Relaxed surfaces of HfTiN (Cmmm)

Miller indices refer to the conventional cell with roughly a = 7.0 Å, b = 7.5 Å, c = 3.1 Å. A slab's termination, or an adsorbate's site, needn't be the most stable one. Unless it was free, the lattice is the bulk crystal's, which may come from another functional.

A (100) slab (6 Hf, 6 N and 6 Ti atoms), relaxed in RPBE:
18
Lattice="3.1761 0 0 0 7.6079 0 0 0 24.8894" pbc="T T F"
Ti 1.588 0 7.645
N 1.588 3.804 8.825
N 0 0 8.91
Hf 0 2.261 8.912
Hf 0 5.347 8.912
Ti 1.588 0 10.319
Ti 1.588 3.804 11.051
N 1.588 0 12.445
Hf 0 1.593 12.445
N 0 3.804 12.445
Hf 0 6.015 12.445
Ti 1.588 3.804 13.839
Ti 1.588 0 14.57
N 0 0 15.98
Hf 0 2.261 15.977
Hf 0 5.347 15.977
N 1.588 3.804 16.064
Ti 1.588 0 17.244

A (100) slab with CO added as an adsorbate (1 C, 12 Hf, 12 N, 1 O and 12 Ti atoms), relaxed in RPBE with the first 24 atoms held:
38
Lattice="6.3523 0 0 0 7.6079 0 0 0 24.8894" pbc="T T F"
Ti 1.588 0 6.395
Ti 4.764 0 6.395
N 1.588 3.804 7.575
N 4.764 3.804 7.575
N 0 0 7.66
N 3.176 0 7.66
Hf 0 2.261 7.662
Hf 3.176 2.261 7.662
Hf 0 5.347 7.662
Hf 3.176 5.347 7.662
Ti 1.588 0 9.069
Ti 4.764 0 9.069
Ti 1.588 3.804 9.801
Ti 4.764 3.804 9.801
N 1.588 0 11.195
N 4.764 0 11.195
Hf 0 1.593 11.195
Hf 3.176 1.593 11.195
N 0 3.804 11.195
N 3.176 3.804 11.195
Hf 0 6.015 11.195
Hf 3.176 6.015 11.195
Ti 1.588 3.804 12.589
Ti 4.764 3.804 12.589
Ti 1.653 7.599 13.342
Ti 4.7 7.599 13.341
N 0 0.066 14.573
Hf 3.176 2.246 14.703
Hf 0 2.295 14.672
Hf 3.176 5.345 14.677
N 1.612 3.788 14.784
N 4.74 3.788 14.784
Hf 0 5.372 14.817
N 3.176 7.589 14.951
Ti 1.388 0.02 16.07
Ti 4.964 0.02 16.069
C 0.001 6.061 16.83
O 0 7.168 17.599

A (100) slab with CO added as an adsorbate (1 C, 12 Hf, 12 N, 1 O and 12 Ti atoms), relaxed in RPBE with the first 24 atoms held:
38
Lattice="6.3523 0 0 0 7.6079 0 0 0 24.8894" pbc="T T F"
Ti 1.588 0 6.395
Ti 4.764 0 6.395
N 1.588 3.804 7.575
N 4.764 3.804 7.575
N 0 0 7.66
N 3.176 0 7.66
Hf 0 2.261 7.662
Hf 3.176 2.261 7.662
Hf 0 5.347 7.662
Hf 3.176 5.347 7.662
Ti 1.588 0 9.069
Ti 4.764 0 9.069
Ti 1.588 3.804 9.801
Ti 4.764 3.804 9.801
N 1.588 0 11.195
N 4.764 0 11.195
Hf 0 1.593 11.195
Hf 3.176 1.593 11.195
N 0 3.804 11.195
N 3.176 3.804 11.195
Hf 0 6.015 11.195
Hf 3.176 6.015 11.195
Ti 1.588 3.804 12.589
Ti 4.764 3.804 12.589
Ti 1.606 0.001 13.33
Ti 4.743 0.001 13.326
N 6.341 0.002 14.615
Hf 0.001 2.268 14.725
Hf 3.174 2.26 14.702
Hf 0.001 5.343 14.723
Hf 3.174 5.349 14.698
N 1.586 3.805 14.82
N 4.76 3.805 14.819
N 3.189 0.001 14.854
Ti 1.441 0.002 16.052
Ti 4.878 0.002 16.09
C 0.089 0 17.55
O 5.349 7.606 18.145
